Relaxed structures from a DFT study of one Na atom on free-standing pristine monolayer 1T-TiS2

They can include metastable forms and reference structures, such as a clean host or a free molecule. Learned potentials proposed many of the starting structures, and made any amorphous part.

A slab (NaS32Ti16), relaxed in r2SCAN+rVV10:
49
Lattice="13.645 0 0 -6.8225 11.8169 0 0 0 17" pbc="T T F"
S 0.87 2.464 6.163
S 4.279 2.467 6.177
S 7.668 2.467 6.178
S 11.077 2.466 6.164
S -0.849 5.416 6.168
S 2.566 5.413 6.174
S 5.975 5.403 6.177
S 9.379 5.412 6.174
S -2.554 8.369 6.166
S 0.855 8.37 6.168
S 4.271 8.356 6.163
S 7.677 8.357 6.161
S -4.249 11.332 6.161
S -0.849 11.33 6.174
S 2.552 11.332 6.164
S 5.974 11.323 6.153
Ti -0.851 1.507 7.517
Ti -5.95 10.325 7.518
Ti 4.239 10.331 7.517
Ti 2.587 1.5 7.568
Ti 5.967 1.478 7.602
Ti 9.344 1.5 7.565
Ti -2.56 4.445 7.574
Ti 4.259 4.431 7.6
Ti 7.675 4.438 7.602
Ti 0.853 4.45 7.577
Ti 5.965 7.346 7.569
Ti -4.256 7.383 7.572
Ti -0.857 7.39 7.571
Ti 2.55 7.382 7.575
Ti -2.553 10.341 7.572
Ti 0.839 10.334 7.575
S 0.858 0.502 8.972
S 4.257 0.493 8.995
S 7.674 0.495 8.995
S 11.074 0.501 8.972
S -0.858 3.442 8.978
S 9.38 3.449 8.994
S 2.551 3.45 8.995
S 5.964 3.451 9.007
S -2.562 6.407 8.99
S 0.847 6.406 8.991
S 4.258 6.408 8.995
S 7.672 6.408 8.995
S 5.967 9.348 8.972
S -4.276 9.363 8.977
S -0.857 9.357 8.99
S 2.561 9.363 8.978
Na 5.966 11.327 10.847

A slab (NaS32Ti16), relaxed in r2SCAN+rVV10:
49
Lattice="13.645 0 0 -6.8225 11.8169 0 0 0 17" pbc="T T F"
S 0.808 2.484 6.162
S 4.245 2.484 6.164
S 7.654 2.485 6.179
S 11.043 2.487 6.178
S -0.889 5.431 6.174
S 2.528 5.436 6.167
S 5.944 5.431 6.174
S 9.35 5.423 6.178
S -2.593 8.375 6.163
S 0.82 8.389 6.166
S 4.231 8.388 6.167
S 7.646 8.374 6.164
S -4.294 11.341 6.153
S 2.527 11.349 6.174
S -0.874 11.351 6.163
S 5.928 11.352 6.162
Ti 2.522 1.529 7.516
Ti 7.61 10.346 7.516
Ti -2.579 10.351 7.52
Ti 5.968 1.517 7.571
Ti 9.343 1.498 7.602
Ti 12.722 1.518 7.564
Ti 0.812 4.469 7.573
Ti 4.228 4.463 7.576
Ti 7.634 4.455 7.603
Ti 11.049 4.455 7.601
Ti -0.882 7.405 7.573
Ti 2.523 7.406 7.569
Ti 5.924 7.4 7.576
Ti 9.345 7.368 7.571
Ti 0.819 10.356 7.573
Ti 4.21 10.356 7.574
S 0.803 0.521 8.97
S 4.232 0.52 8.974
S 7.632 0.513 8.997
S 11.049 0.513 8.994
S -0.889 3.468 8.993
S 2.519 3.461 8.977
S 5.926 3.47 8.997
S 9.342 3.469 9.008
S -2.597 6.427 8.996
S 0.814 6.424 8.989
S 4.221 6.426 8.99
S 7.633 6.427 8.997
S -4.303 9.367 8.974
S -0.898 9.381 8.979
S 2.519 9.377 8.989
S 5.938 9.382 8.977
Na -4.307 11.349 10.847

A slab (NaS32Ti16), relaxed in r2SCAN+rVV10:
49
Lattice="13.645 0 0 -6.8225 11.8169 0 0 0 17" pbc="T T F"
S 7.679 8.348 6.13
S -4.242 11.331 6.13
S 5.955 11.332 6.129
S 0.856 2.459 6.153
S 4.283 2.464 6.161
S 7.678 2.459 6.179
S 11.072 2.465 6.161
S -0.854 5.412 6.152
S 2.565 5.412 6.152
S 5.978 5.398 6.161
S 9.38 5.398 6.161
S -2.556 8.368 6.152
S 0.855 8.374 6.152
S 4.267 8.367 6.153
S -0.838 11.334 6.161
S 2.549 11.335 6.161
Ti 7.67 10.337 7.437
Ti 2.578 1.503 7.542
Ti 12.77 1.505 7.537
Ti -0.851 7.385 7.55
Ti 5.957 7.352 7.543
Ti 9.389 7.356 7.541
Ti -2.533 10.353 7.541
Ti 4.227 10.351 7.537
Ti 5.978 1.484 7.593
Ti 9.368 1.484 7.593
Ti -2.559 4.435 7.574
Ti 0.85 4.445 7.552
Ti 4.257 4.431 7.575
Ti 7.671 4.423 7.593
Ti 2.552 7.384 7.552
Ti 0.846 10.335 7.574
S 0.847 0.492 8.946
S -4.272 9.359 8.949
S 5.968 9.359 8.946
S 4.249 0.489 8.976
S 7.669 0.491 8.997
S 11.09 0.489 8.973
S -0.855 3.446 8.972
S 2.55 3.447 8.973
S 5.959 3.452 8.997
S 9.38 3.452 8.997
S -2.564 6.409 8.973
S 0.847 6.403 8.969
S 4.258 6.408 8.973
S 7.67 6.414 8.975
S -0.861 9.355 8.973
S 2.557 9.357 8.972
Na 7.668 10.346 10.87

A slab (NaS32Ti16), relaxed in r2SCAN+rVV10:
49
Lattice="13.645 0 0 -6.8225 11.8169 0 0 0 17" pbc="T T F"
S 0.891 2.478 6.131
S 11.09 2.48 6.13
S 0.876 8.375 6.15
S 5.991 11.313 6.13
S 4.296 2.481 6.161
S 7.683 2.482 6.159
S -0.833 5.423 6.153
S 2.594 5.427 6.16
S 5.989 5.423 6.178
S 9.383 5.429 6.161
S -2.544 8.375 6.151
S 4.29 8.362 6.159
S 7.692 8.362 6.161
S -4.246 11.332 6.152
S -0.835 11.337 6.151
S 2.578 11.331 6.151
Ti -0.843 1.487 7.438
Ti 2.598 1.498 7.54
Ti 9.358 1.496 7.536
Ti -2.566 4.468 7.537
Ti 0.89 4.467 7.542
Ti -5.947 10.32 7.542
Ti 4.269 10.318 7.54
Ti -2.54 10.351 7.549
Ti 5.978 1.483 7.573
Ti 4.288 4.447 7.592
Ti 7.68 4.449 7.592
Ti -4.248 7.401 7.574
Ti -0.84 7.406 7.551
Ti 2.568 7.397 7.573
Ti 5.981 7.386 7.592
Ti 0.861 10.346 7.55
S 0.863 0.506 8.95
S 11.101 0.505 8.946
S -0.841 3.456 8.947
S 4.273 0.502 8.972
S 7.691 0.503 8.97
S 2.56 3.454 8.975
S 5.98 3.454 8.996
S 9.401 3.453 8.972
S -2.543 6.411 8.971
S 0.861 6.412 8.972
S 4.27 6.417 8.996
S 7.69 6.415 8.996
S -4.253 9.372 8.973
S -0.842 9.367 8.967
S 2.569 9.372 8.971
S 5.98 9.378 8.975
Na -0.843 1.491 10.871
